Relaxed structures from a DFT study of Zr on Mo's site at the ⟨100⟩ edge dislocation in Mo (Im-3m)

They can include metastable forms and reference structures, such as a clean host or a free molecule. Learned potentials proposed many of the starting structures, and made any amorphous part.

The defect in the dipole's cell (Mo587Zr), relaxed in PBEsol with the first 380 atoms held:
588
Lattice="33.1361 0 0 0.0801 30.9729 2.2131 0 0 8.8525" pbc="T T T"
Mo 2.434 0.115 2.214
Mo 15.677 0.063 2.215
Mo 5.752 0.269 2.214
Mo 12.323 0.321 2.215
Mo 9.05 0.395 2.215
Mo 17.471 2.063 2.214
Mo 3.99 2.324 2.214
Mo 14.122 2.3 2.215
Mo 7.349 2.524 2.214
Mo 10.694 2.629 2.215
Mo 15.973 4.303 2.215
Mo 5.458 4.538 2.214
Mo 12.685 4.525 2.216
Mo 8.857 4.796 2.215
Mo 11.289 6.626 2.218
Mo 14.548 6.554 2.215
Mo 6.757 6.777 2.215
Mo 13.34 8.846 2.216
Mo 7.712 9.121 2.216
Mo 10.466 9.086 2.216
Mo 14.979 11.032 2.215
Mo 12.019 11.245 2.215
Mo 6.087 11.284 2.215
Mo 9.059 11.44 2.216
Mo 16.539 13.212 2.215
Mo 13.554 13.409 2.215
Mo 4.524 13.46 2.214
Mo 7.526 13.598 2.215
Mo 10.556 13.59 2.215
Mo 18.055 15.391 2.215
Mo 2.993 15.645 2.214
Mo 15.066 15.583 2.214
Mo 6.005 15.781 2.215
Mo 9.036 15.83 2.215
Mo 12.066 15.757 2.214
Mo 19.566 17.566 2.213
Mo 1.456 17.835 2.215
Mo 16.581 17.763 2.214
Mo 13.58 17.935 2.214
Mo 4.477 17.969 2.215
Mo 10.555 18.044 2.214
Mo 7.514 18.054 2.215
Mo 24.062 19.534 2.213
Mo 21.101 19.73 2.213
Mo 27.034 19.691 2.214
Mo 18.141 19.942 2.214
Mo 30.007 19.87 2.215
Mo 33.016 20.023 2.215
Mo 15.141 20.119 2.214
Mo 2.918 20.157 2.215
Mo 12.102 20.246 2.214
Mo 5.977 20.26 2.215
Mo 9.043 20.297 2.214
Mo 22.655 21.888 2.212
Mo 25.409 21.853 2.213
Mo 28.334 22.049 2.214
Mo 19.781 22.128 2.212
Mo 31.36 22.201 2.214
Mo 1.3 22.333 2.214
Mo 16.776 22.287 2.213
Mo 4.4 22.446 2.214
Mo 13.705 22.431 2.213
Mo 7.506 22.517 2.214
Mo 10.61 22.515 2.213
Mo 26.363 24.197 2.214
Mo 21.832 24.349 2.211
Mo 18.573 24.421 2.213
Mo 29.548 24.352 2.214
Mo 32.73 24.48 2.214
Mo 2.761 24.602 2.214
Mo 15.397 24.58 2.213
Mo 5.925 24.702 2.214
Mo 9.081 24.747 2.214
Mo 12.236 24.702 2.214
Mo 24.264 26.178 2.214
Mo 20.435 26.449 2.213
Mo 27.663 26.436 2.214
Mo 30.955 26.588 2.214
Mo 1.064 26.721 2.214
Mo 17.148 26.671 2.214
Mo 4.29 26.847 2.214
Mo 13.915 26.841 2.214
Mo 7.504 26.938 2.214
Mo 10.705 26.945 2.214
Mo 22.427 28.345 2.214
Mo 25.771 28.451 2.214
Mo 29.13 28.65 2.214
Mo 18.998 28.674 2.214
Mo 32.45 28.802 2.214
Mo 2.599 28.945 2.214
Mo 15.65 28.911 2.214
Mo 5.874 29.08 2.214
Mo 12.366 29.101 2.214
Mo 9.124 29.161 2.214
Mo 20.797 30.653 2.214
Mo 17.444 30.911 2.214
Mo 4.091 0.192 4.427
Mo 13.983 0.196 4.428
Mo 7.407 0.346 4.428
Mo 10.68 0.395 4.428
Mo 15.801 2.174 4.428
Mo 5.661 2.414 4.427
Mo 12.339 2.514 4.428
Mo 9 2.595 4.428
Mo 14.342 4.405 4.428
Mo 7.144 4.661 4.428
Mo 10.455 4.899 4.429
Mo 16.128 6.475 4.428
Mo 12.932 6.615 4.43
Mo 5.148 6.69 4.428
Mo 8.415 6.878 4.427
Mo 14.824 8.769 4.429
Mo 11.86 8.926 4.429
Mo 6.259 9.002 4.428
Mo 9.098 9.301 4.43
Mo 16.474 10.94 4.428
Mo 13.495 11.123 4.428
Mo 4.602 11.191 4.428
Mo 7.555 11.398 4.428
Mo 10.557 11.389 4.429
Mo 15.046 13.31 4.428
Mo 6.022 13.54 4.428
Mo 12.062 13.508 4.428
Mo 9.043 13.622 4.428
Mo 16.56 15.487 4.427
Mo 4.498 15.715 4.428
Mo 13.567 15.676 4.427
Mo 7.518 15.821 4.428
Mo 10.553 15.811 4.428
Mo 21.059 17.467 4.427
Mo 18.075 17.664 4.427
Mo 33.089 17.759 4.428
Mo 2.965 17.906 4.428
Mo 15.084 17.856 4.427
Mo 5.994 18.022 4.428
Mo 12.071 18.002 4.427
Mo 9.035 18.062 4.428
Mo 22.563 19.585 4.426
Mo 25.565 19.577 4.427
Mo 28.519 19.783 4.427
Mo 19.626 19.851 4.427
Mo 31.508 19.949 4.428
Mo 16.647 20.034 4.427
Mo 1.396 20.094 4.428
Mo 4.446 20.214 4.428
Mo 13.624 20.189 4.427
Mo 7.51 20.289 4.427
Mo 10.575 20.283 4.427
Mo 24.022 21.673 4.425
Mo 21.261 22.048 4.425
Mo 26.861 21.973 4.427
Mo 29.839 22.131 4.427
Mo 18.297 22.206 4.426
Mo 32.895 22.269 4.428
Mo 2.85 22.392 4.428
Mo 15.249 22.365 4.427
Mo 5.954 22.488 4.427
Mo 9.06 22.527 4.427
Mo 12.161 22.481 4.427
Mo 24.705 24.096 4.428
Mo 27.972 24.284 4.427
Mo 20.189 24.36 4.425
Mo 31.15 24.417 4.427
Mo 1.182 24.542 4.427
Mo 16.993 24.499 4.427
Mo 13.82 24.648 4.426
Mo 4.346 24.657 4.427
Mo 7.506 24.734 4.427
Mo 10.661 24.736 4.427
Mo 22.665 26.076 4.426
Mo 25.977 26.314 4.427
Mo 29.329 26.518 4.427
Mo 18.779 26.569 4.427
Mo 32.583 26.655 4.427
Mo 2.68 26.786 4.427
Mo 15.537 26.76 4.427
Mo 5.898 26.898 4.427
Mo 12.31 26.905 4.427
Mo 9.107 26.956 4.427
Mo 24.12 28.38 4.427
Mo 20.781 28.46 4.426
Mo 27.459 28.56 4.428
Mo 30.798 28.727 4.428
Mo 17.319 28.801 4.427
Mo 0.96 28.874 4.427
Mo 4.24 29.016 4.427
Mo 14.005 29.014 4.428
Mo 7.503 29.132 4.427
Mo 10.745 29.151 4.428
Mo 19.138 30.778 4.427
Mo 2.434 0.115 6.641
Mo 15.677 0.063 6.641
Mo 5.753 0.269 6.64
Mo 12.323 0.321 6.641
Mo 9.05 0.395 6.641
Mo 17.471 2.063 6.641
Mo 3.99 2.324 6.64
Mo 14.122 2.3 6.641
Mo 7.349 2.524 6.641
Mo 10.694 2.629 6.641
Mo 15.973 4.303 6.641
Mo 5.458 4.538 6.64
Mo 12.685 4.525 6.642
Mo 8.857 4.797 6.641
Mo 11.289 6.626 6.643
Mo 14.548 6.554 6.642
Mo 6.757 6.777 6.641
Mo 13.34 8.846 6.643
Mo 7.712 9.121 6.642
Mo 10.466 9.086 6.643
Mo 14.979 11.032 6.641
Mo 12.019 11.245 6.641
Mo 6.087 11.284 6.641
Mo 9.059 11.44 6.642
Mo 16.539 13.212 6.641
Mo 13.554 13.409 6.641
Mo 4.524 13.46 6.64
Mo 7.526 13.598 6.641
Mo 10.556 13.59 6.641
Mo 18.055 15.391 6.641
Mo 2.993 15.645 6.641
Mo 15.066 15.583 6.64
Mo 6.005 15.781 6.641
Mo 9.036 15.83 6.641
Mo 12.066 15.757 6.641
Mo 19.566 17.566 6.64
Mo 1.456 17.835 6.641
Mo 16.581 17.763 6.64
Mo 13.58 17.935 6.64
Mo 4.477 17.969 6.641
Mo 10.555 18.044 6.64
Mo 7.514 18.054 6.641
Mo 24.062 19.534 6.639
Mo 21.101 19.73 6.64
Mo 27.034 19.691 6.64
Mo 18.141 19.942 6.64
Mo 30.007 19.87 6.641
Mo 33.016 20.023 6.641
Mo 15.141 20.119 6.64
Mo 2.918 20.157 6.641
Mo 12.102 20.246 6.64
Mo 5.977 20.26 6.641
Mo 9.043 20.297 6.64
Mo 22.655 21.888 6.638
Mo 25.409 21.853 6.639
Mo 28.334 22.049 6.641
Mo 19.781 22.128 6.638
Mo 31.36 22.201 6.641
Mo 1.3 22.333 6.641
Mo 16.776 22.287 6.639
Mo 4.4 22.446 6.641
Mo 13.705 22.431 6.64
Mo 7.506 22.517 6.64
Mo 10.61 22.515 6.64
Mo 26.363 24.197 6.64
Mo 21.832 24.348 6.638
Mo 18.573 24.421 6.639
Mo 29.548 24.352 6.64
Mo 32.73 24.48 6.64
Mo 2.761 24.602 6.641
Mo 15.397 24.58 6.64
Mo 5.925 24.702 6.64
Mo 9.081 24.747 6.64
Mo 12.236 24.702 6.64
Mo 24.264 26.178 6.64
Mo 20.435 26.449 6.639
Mo 27.662 26.436 6.641
Mo 30.955 26.588 6.64
Mo 1.064 26.721 6.64
Mo 17.148 26.671 6.64
Mo 4.29 26.847 6.64
Mo 13.915 26.841 6.64
Mo 7.504 26.938 6.64
Mo 10.705 26.945 6.64
Mo 22.427 28.345 6.64
Mo 25.771 28.451 6.64
Mo 29.13 28.65 6.641
Mo 18.998 28.674 6.64
Mo 32.45 28.802 6.641
Mo 2.599 28.945 6.64
Mo 15.65 28.911 6.64
Mo 5.874 29.08 6.64
Mo 12.366 29.101 6.641
Mo 9.124 29.161 6.64
Mo 20.797 30.653 6.64
Mo 17.444 30.911 6.64
Mo 4.091 0.192 8.854
Mo 13.983 0.196 8.854
Mo 7.407 0.346 8.854
Mo 10.68 0.395 8.855
Mo 15.801 2.174 8.855
Mo 5.661 2.414 8.854
Mo 12.339 2.514 8.855
Mo 9 2.595 8.855
Mo 14.341 4.405 8.855
Mo 7.144 4.661 8.855
Mo 10.456 4.897 8.856
Mo 16.128 6.475 8.855
Mo 12.932 6.615 8.857
Mo 5.148 6.69 8.855
Mo 8.415 6.878 8.854
Mo 14.824 8.769 8.856
Mo 11.86 8.926 8.856
Mo 6.259 9.002 8.855
Mo 9.098 9.301 8.856
Mo 16.474 10.94 8.855
Mo 13.495 11.123 8.855
Mo 4.602 11.192 8.854
Mo 7.555 11.398 8.854
Mo 10.557 11.389 8.855
Mo 15.046 13.31 8.855
Mo 6.022 13.54 8.855
Mo 12.062 13.508 8.855
Mo 9.043 13.622 8.855
Mo 16.56 15.487 8.854
Mo 4.498 15.715 8.855
Mo 13.567 15.676 8.854
Mo 7.518 15.821 8.855
Mo 10.553 15.811 8.854
Mo 21.059 17.467 8.853
Mo 18.075 17.664 8.854
Mo 33.089 17.759 8.855
Mo 2.965 17.906 8.854
Mo 15.084 17.856 8.854
Mo 5.994 18.022 8.855
Mo 12.071 18.002 8.854
Mo 9.035 18.062 8.854
Mo 22.563 19.585 8.853
Mo 25.565 19.577 8.854
Mo 28.519 19.783 8.854
Mo 19.626 19.851 8.853
Mo 31.508 19.949 8.854
Mo 16.647 20.034 8.854
Mo 1.396 20.094 8.855
Mo 4.446 20.214 8.854
Mo 13.624 20.189 8.854
Mo 7.51 20.289 8.854
Mo 10.575 20.283 8.854
Mo 24.022 21.673 8.852
Mo 21.261 22.048 8.852
Mo 26.862 21.973 8.853
Mo 29.839 22.131 8.854
Mo 18.297 22.206 8.853
Mo 32.895 22.269 8.854
Mo 2.85 22.392 8.854
Mo 15.249 22.365 8.853
Mo 5.954 22.488 8.854
Mo 9.06 22.527 8.854
Mo 12.161 22.481 8.854
Mo 24.705 24.096 8.854
Mo 27.972 24.284 8.854
Mo 20.189 24.36 8.852
Mo 31.15 24.417 8.854
Mo 1.182 24.542 8.854
Mo 16.992 24.499 8.854
Mo 13.82 24.648 8.853
Mo 4.346 24.657 8.854
Mo 7.506 24.734 8.854
Mo 10.661 24.736 8.853
Mo 22.666 26.076 8.853
Mo 25.977 26.314 8.854
Mo 29.329 26.518 8.854
Mo 18.779 26.569 8.853
Mo 32.583 26.655 8.854
Mo 2.68 26.786 8.854
Mo 15.537 26.76 8.854
Mo 5.898 26.898 8.854
Mo 12.31 26.905 8.854
Mo 9.107 26.956 8.854
Mo 24.121 28.38 8.854
Mo 20.781 28.46 8.853
Mo 27.459 28.56 8.855
Mo 30.798 28.727 8.854
Mo 17.319 28.801 8.854
Mo 0.96 28.874 8.854
Mo 4.24 29.016 8.854
Mo 14.005 29.014 8.854
Mo 7.503 29.132 8.854
Mo 10.745 29.151 8.854
Mo 19.138 30.778 8.854
Mo 23.995 1.812 2.216
Mo 20.753 1.872 2.214
Mo 27.246 1.887 2.215
Mo 30.524 2.027 2.216
Mo 0.672 2.171 2.214
Mo 22.414 4.027 2.215
Mo 25.615 4.023 2.209
Mo 19.204 4.132 2.215
Mo 28.832 4.116 2.209
Mo 32.058 4.251 2.214
Mo 2.167 4.385 2.215
Mo 24.031 6.222 2.209
Mo 20.88 6.271 2.215
Mo 27.195 6.256 2.202
Mo 17.722 6.394 2.215
Mo 30.367 6.368 2.208
Mo 0.394 6.493 2.215
Mo 3.574 6.622 2.214
Mo 19.41 8.543 2.215
Mo 22.497 8.459 2.218
Mo 25.588 8.457 2.176
Mo 28.748 8.531 2.176
Mo 31.834 8.642 2.217
Mo 16.342 8.687 2.215
Mo 1.767 8.773 2.214
Mo 4.789 8.926 2.213
Mo 21.014 10.73 2.215
Mo 24.072 10.682 2.209
Mo 27.145 10.733 2.204
Mo 30.209 10.823 2.209
Mo 17.978 10.856 2.215
Mo 0.109 10.953 2.214
Mo 3.115 11.105 2.213
Mo 22.564 12.932 2.215
Mo 25.605 12.933 2.209
Mo 19.539 13.041 2.215
Mo 28.646 13.019 2.209
Mo 31.666 13.141 2.215
Mo 1.533 13.296 2.214
Mo 24.083 15.146 2.216
Mo 21.054 15.219 2.214
Mo 27.115 15.201 2.213
Mo 30.129 15.332 2.216
Mo 33.129 15.488 2.214
Mo 22.563 17.387 2.213
Mo 25.593 17.379 2.214
Mo 28.597 17.517 2.215
Mo 31.59 17.682 2.214
Mo 24.07 30.578 2.214
Mo 27.368 30.702 2.215
Mo 30.688 30.857 2.214
Mo 0.778 0.037 4.427
Mo 22.372 1.819 4.427
Mo 25.616 1.838 4.427
Mo 19.113 1.96 4.427
Mo 28.882 1.954 4.428
Mo 32.166 2.095 4.427
Mo 2.325 2.245 4.427
Mo 24.015 4.02 4.428
Mo 20.811 4.067 4.428
Mo 27.222 4.065 4.427
Mo 17.583 4.214 4.428
Mo 30.438 4.189 4.427
Mo 0.537 4.317 4.428
Mo 3.792 4.456 4.427
Mo 22.446 6.235 4.428
Mo 25.584 6.2 4.428
Mo 19.296 6.325 4.429
Mo 28.807 6.279 4.427
Mo 31.952 6.429 4.428
Mo 1.975 6.556 4.427
Mo 24.039 8.446 4.428
Mo 20.951 8.493 4.428
Zr 27.167 8.484 4.428
Mo 17.87 8.609 4.428
Mo 30.292 8.584 4.426
Mo 0.235 8.705 4.427
Mo 3.283 8.843 4.428
Mo 22.534 10.694 4.428
Mo 25.587 10.727 4.427
Mo 19.492 10.787 4.428
Mo 28.698 10.803 4.427
Mo 31.738 10.884 4.427
Mo 1.617 11.027 4.427
Mo 24.087 12.911 4.427
Mo 21.05 12.974 4.428
Mo 27.127 12.967 4.427
Mo 18.036 13.118 4.428
Mo 30.155 13.065 4.427
Mo 0.031 13.217 4.427
Mo 3.028 13.378 4.427
Mo 22.564 15.169 4.427
Mo 25.602 15.158 4.427
Mo 19.552 15.3 4.428
Mo 28.624 15.263 4.427
Mo 31.63 15.411 4.428
Mo 1.494 15.568 4.427
Mo 24.077 17.355 4.427
Mo 27.098 17.437 4.427
Mo 30.093 17.598 4.428
Mo 22.439 30.577 4.427
Mo 25.712 30.625 4.428
Mo 29.031 30.778 4.428
Mo 32.344 30.933 4.427
Mo 23.995 1.812 6.639
Mo 20.753 1.872 6.641
Mo 27.247 1.887 6.641
Mo 30.524 2.027 6.639
Mo 0.672 2.171 6.641
Mo 22.414 4.027 6.641
Mo 25.615 4.023 6.646
Mo 19.204 4.132 6.641
Mo 28.832 4.116 6.646
Mo 32.058 4.251 6.64
Mo 2.168 4.385 6.64
Mo 24.031 6.222 6.646
Mo 20.88 6.271 6.641
Mo 17.722 6.394 6.642
Mo 30.367 6.369 6.645
Mo 0.395 6.493 6.64
Mo 3.574 6.622 6.641
Mo 19.41 8.543 6.642
Mo 22.497 8.459 6.638
Mo 31.834 8.642 6.637
Mo 16.342 8.687 6.643
Mo 1.766 8.773 6.641
Mo 4.789 8.926 6.641
Mo 21.014 10.73 6.641
Mo 24.071 10.682 6.645
Mo 30.21 10.823 6.645
Mo 17.978 10.856 6.642
Mo 0.109 10.953 6.64
Mo 3.115 11.105 6.641
Mo 22.564 12.932 6.64
Mo 25.606 12.933 6.645
Mo 19.539 13.041 6.641
Mo 28.646 13.019 6.645
Mo 31.666 13.141 6.64
Mo 1.533 13.296 6.64
Mo 24.083 15.147 6.638
Mo 21.054 15.218 6.641
Mo 27.115 15.201 6.64
Mo 30.129 15.332 6.639
Mo 33.129 15.488 6.641
Mo 22.564 17.386 6.64
Mo 25.593 17.379 6.64
Mo 28.597 17.517 6.641
Mo 31.59 17.682 6.641
Mo 24.07 30.577 6.64
Mo 27.368 30.702 6.641
Mo 30.688 30.857 6.641
Mo 27.195 6.255 6.653
Mo 25.587 8.457 6.679
Mo 28.747 8.531 6.678
Mo 27.145 10.734 6.65
Mo 0.779 0.037 8.854
Mo 22.373 1.821 8.853
Mo 25.615 1.834 8.854
Mo 19.114 1.96 8.854
Mo 28.883 1.951 8.854
Mo 32.164 2.097 8.854
Mo 2.323 2.246 8.853
Mo 24.01 4.012 8.854
Mo 20.808 4.067 8.854
Mo 27.222 4.062 8.854
Mo 17.583 4.214 8.854
Mo 30.443 4.183 8.854
Mo 0.541 4.318 8.854
Mo 3.792 4.456 8.854
Mo 22.457 6.237 8.855
Mo 25.613 6.224 8.854
Mo 19.298 6.325 8.855
Mo 28.776 6.302 8.853
Mo 31.94 6.431 8.854
Mo 1.974 6.556 8.854
Mo 24.064 8.446 8.854
Mo 20.961 8.493 8.854
Mo 27.167 8.487 8.854
Mo 17.871 8.609 8.855
Mo 30.268 8.583 8.853
Mo 0.225 8.704 8.853
Mo 3.282 8.844 8.854
Mo 22.544 10.692 8.854
Mo 25.61 10.701 8.854
Mo 19.494 10.787 8.854
Mo 28.676 10.778 8.853
Mo 31.728 10.882 8.853
Mo 1.615 11.027 8.854
Mo 24.083 12.917 8.853
Mo 21.048 12.974 8.854
Mo 27.127 12.968 8.853
Mo 18.035 13.119 8.854
Mo 30.159 13.074 8.853
Mo 0.034 13.218 8.853
Mo 3.029 13.379 8.853
Mo 22.566 15.166 8.853
Mo 25.601 15.161 8.853
Mo 19.553 15.299 8.854
Mo 28.624 15.267 8.853
Mo 31.63 15.41 8.854
Mo 1.493 15.568 8.854
Mo 24.077 17.354 8.853
Mo 27.098 17.438 8.853
Mo 30.093 17.598 8.854
Mo 22.439 30.576 8.854
Mo 25.712 30.625 8.853
Mo 29.031 30.779 8.853
Mo 32.344 30.934 8.854

The defect in the perfect supercell (Mo251Zr), relaxed in PBEsol with the first 46 atoms held:
252
Lattice="21.9088 0 0 10.9544 19.9182 0 0 0 8.8525" pbc="T T T"
Mo 10.954 2.213 0
Mo 10.954 6.639 0
Mo 9.39 8.853 0
Mo 12.519 8.853 0
Mo 15.649 8.853 0
Mo 20.344 11.066 0
Mo 23.474 11.066 0
Mo 26.604 11.066 0
Mo 21.909 13.279 0
Mo 21.909 17.705 0
Mo 10.954 0 2.213
Mo 10.954 4.426 2.213
Mo 9.39 6.639 2.213
Mo 12.519 6.639 2.213
Mo 7.825 8.853 2.213
Mo 10.954 8.853 2.213
Mo 14.084 8.853 2.213
Mo 18.779 11.066 2.213
Mo 21.909 11.066 2.213
Mo 25.039 11.066 2.213
Mo 20.344 13.279 2.213
Mo 23.474 13.279 2.213
Mo 21.909 15.492 2.213
Mo 10.954 2.213 4.426
Mo 10.954 6.639 4.426
Mo 9.39 8.853 4.426
Mo 12.519 8.853 4.426
Mo 15.649 8.853 4.426
Mo 20.344 11.066 4.426
Mo 23.474 11.066 4.426
Mo 26.604 11.066 4.426
Mo 21.909 13.279 4.426
Mo 21.909 17.705 4.426
Mo 10.954 0 6.639
Mo 10.954 4.426 6.639
Mo 9.39 6.639 6.639
Mo 12.519 6.639 6.639
Mo 7.825 8.853 6.639
Mo 10.954 8.853 6.639
Mo 14.084 8.853 6.639
Mo 18.779 11.066 6.639
Mo 21.909 11.066 6.639
Mo 25.039 11.066 6.639
Mo 20.344 13.279 6.639
Mo 23.474 13.279 6.639
Mo 21.909 15.492 6.639
Zr 0 0 0
Mo 3.151 0.001 0
Mo 6.269 0 0.001
Mo 9.391 0 0
Mo 12.518 0 -0.001
Mo 15.64 0 -0.001
Mo 18.758 0 -0.001
Mo 4.708 2.216 0
Mo 7.828 2.215 0
Mo 14.08 2.215 -0.001
Mo 17.201 2.216 0
Mo 1.594 2.253 0
Mo 20.316 2.253 -0.001
Mo 3.129 4.425 0.001
Mo 6.26 4.428 0
Mo 9.389 4.427 0
Mo 12.519 4.427 0
Mo 15.649 4.428 -0.001
Mo 18.78 4.425 -0.001
Mo 21.909 4.439 0
Mo 4.698 6.645 0
Mo 7.827 6.641 0
Mo 14.082 6.641 0
Mo 17.211 6.644 -0.001
Mo 20.343 6.644 -0.001
Mo 23.474 6.644 0
Mo 6.26 8.852 0
Mo 18.779 8.855 0
Mo 21.909 8.855 0
Mo 25.039 8.854 0
Mo 7.824 11.064 0
Mo 10.954 11.064 0
Mo 14.085 11.064 0
Mo 17.214 11.067 0
Mo 9.389 13.275 0
Mo 12.52 13.275 0
Mo 15.652 13.275 0
Mo 18.781 13.278 0
Mo 25.037 13.278 0
Mo 28.166 13.274 0
Mo 10.954 15.48 0
Mo 14.083 15.494 0.001
Mo 17.214 15.491 0
Mo 20.344 15.492 0
Mo 23.474 15.492 0
Mo 26.604 15.49 0
Mo 12.548 17.666 0.001
Mo 15.662 17.702 0
Mo 18.783 17.704 0
Mo 25.035 17.704 0
Mo 28.155 17.703 0
Mo 31.269 17.666 0
Mo 4.709 0.001 2.211
Mo 7.83 0 2.213
Mo 14.079 0 2.213
Mo 17.2 0 2.211
Mo 3.137 2.218 2.219
Mo 6.263 2.215 2.214
Mo 9.39 2.214 2.214
Mo 12.518 2.214 2.213
Mo 15.645 2.215 2.212
Mo 18.771 2.218 2.217
Mo 21.909 2.23 2.224
Mo 4.697 4.429 2.213
Mo 7.826 4.428 2.213
Mo 14.082 4.427 2.213
Mo 17.212 4.429 2.213
Mo 20.342 4.439 2.218
Mo 23.475 4.439 2.218
Mo 6.261 6.641 2.214
Mo 15.648 6.641 2.213
Mo 18.777 6.642 2.211
Mo 21.909 6.646 2.213
Mo 25.04 6.641 2.212
Mo 17.213 8.855 2.213
Mo 20.343 8.856 2.213
Mo 23.475 8.856 2.213
Mo 26.605 8.855 2.213
Mo 6.259 11.063 2.213
Mo 9.389 11.063 2.213
Mo 12.52 11.063 2.213
Mo 15.65 11.064 2.213
Mo 7.823 13.277 2.211
Mo 10.955 13.273 2.213
Mo 14.086 13.277 2.212
Mo 17.215 13.279 2.213
Mo 26.603 13.278 2.213
Mo 9.387 15.48 2.218
Mo 12.52 15.479 2.219
Mo 15.651 15.49 2.214
Mo 18.781 15.491 2.213
Mo 25.037 15.491 2.213
Mo 28.166 15.489 2.212
Mo 10.954 17.688 2.225
Mo 14.092 17.701 2.219
Mo 17.218 17.704 2.214
Mo 20.345 17.704 2.214
Mo 23.472 17.704 2.213
Mo 26.6 17.704 2.212
Mo 29.726 17.7 2.217
Mo 1.592 0.001 2.251
Mo 20.315 0 2.251
Mo 0 0 4.427
Mo 3.127 0.001 4.428
Mo 6.259 0 4.427
Mo 9.39 0 4.426
Mo 12.518 0 4.426
Mo 15.649 0 4.426
Mo 18.782 -0.001 4.425
Mo 1.566 2.231 4.426
Mo 4.697 2.215 4.427
Mo 7.827 2.214 4.426
Mo 14.082 2.214 4.426
Mo 17.212 2.214 4.426
Mo 20.342 2.23 4.426
Mo 3.132 4.432 4.427
Mo 6.262 4.428 4.427
Mo 9.39 4.427 4.426
Mo 12.518 4.427 4.426
Mo 15.647 4.428 4.426
Mo 18.776 4.432 4.426
Mo 21.908 4.441 4.426
Mo 4.697 6.643 4.426
Mo 7.825 6.64 4.426
Mo 14.083 6.64 4.426
Mo 17.212 6.643 4.426
Mo 20.342 6.648 4.425
Mo 23.476 6.647 4.426
Mo 6.261 8.852 4.426
Mo 18.778 8.854 4.426
Mo 21.909 8.856 4.426
Mo 25.04 8.854 4.426
Mo 7.824 11.065 4.426
Mo 10.955 11.063 4.426
Mo 14.085 11.065 4.426
Mo 17.215 11.067 4.426
Mo 9.388 13.271 4.426
Mo 12.521 13.271 4.427
Mo 15.651 13.276 4.426
Mo 18.78 13.279 4.426
Mo 25.038 13.279 4.426
Mo 28.166 13.275 4.426
Mo 10.955 15.478 4.426
Mo 14.087 15.487 4.427
Mo 17.216 15.491 4.427
Mo 20.345 15.492 4.426
Mo 23.473 15.492 4.426
Mo 26.601 15.49 4.426
Mo 29.731 15.487 4.426
Mo 12.521 17.689 4.427
Mo 15.651 17.705 4.427
Mo 18.782 17.705 4.426
Mo 25.036 17.704 4.426
Mo 28.166 17.704 4.426
Mo 31.297 17.688 4.426
Mo 1.594 0.001 6.602
Mo 4.709 0 6.642
Mo 7.829 0 6.639
Mo 14.079 0 6.639
Mo 17.2 0 6.642
Mo 20.316 0 6.601
Mo 3.137 2.219 6.635
Mo 6.263 2.215 6.64
Mo 9.39 2.214 6.639
Mo 12.518 2.214 6.638
Mo 15.645 2.215 6.639
Mo 18.771 2.218 6.633
Mo 21.909 2.231 6.628
Mo 4.697 4.429 6.64
Mo 7.826 4.428 6.64
Mo 14.082 4.427 6.639
Mo 17.212 4.429 6.639
Mo 20.342 4.44 6.634
Mo 23.476 4.439 6.635
Mo 6.261 6.641 6.639
Mo 15.648 6.641 6.639
Mo 18.777 6.642 6.641
Mo 21.909 6.646 6.639
Mo 25.04 6.642 6.641
Mo 17.213 8.856 6.639
Mo 20.343 8.856 6.639
Mo 23.475 8.856 6.639
Mo 26.605 8.856 6.639
Mo 6.259 11.063 6.639
Mo 9.389 11.063 6.64
Mo 12.52 11.063 6.639
Mo 15.65 11.064 6.639
Mo 7.824 13.278 6.641
Mo 10.955 13.273 6.64
Mo 14.086 13.277 6.641
Mo 17.215 13.279 6.639
Mo 26.603 13.278 6.639
Mo 9.388 15.48 6.634
Mo 12.521 15.48 6.635
Mo 15.651 15.49 6.64
Mo 18.781 15.491 6.64
Mo 25.037 15.49 6.639
Mo 28.166 15.489 6.639
Mo 10.954 17.689 6.629
Mo 14.091 17.701 6.635
Mo 17.218 17.704 6.64
Mo 20.345 17.704 6.639
Mo 23.472 17.704 6.638
Mo 26.6 17.703 6.638
Mo 29.726 17.701 6.634
Mo 29.734 15.494 8.852
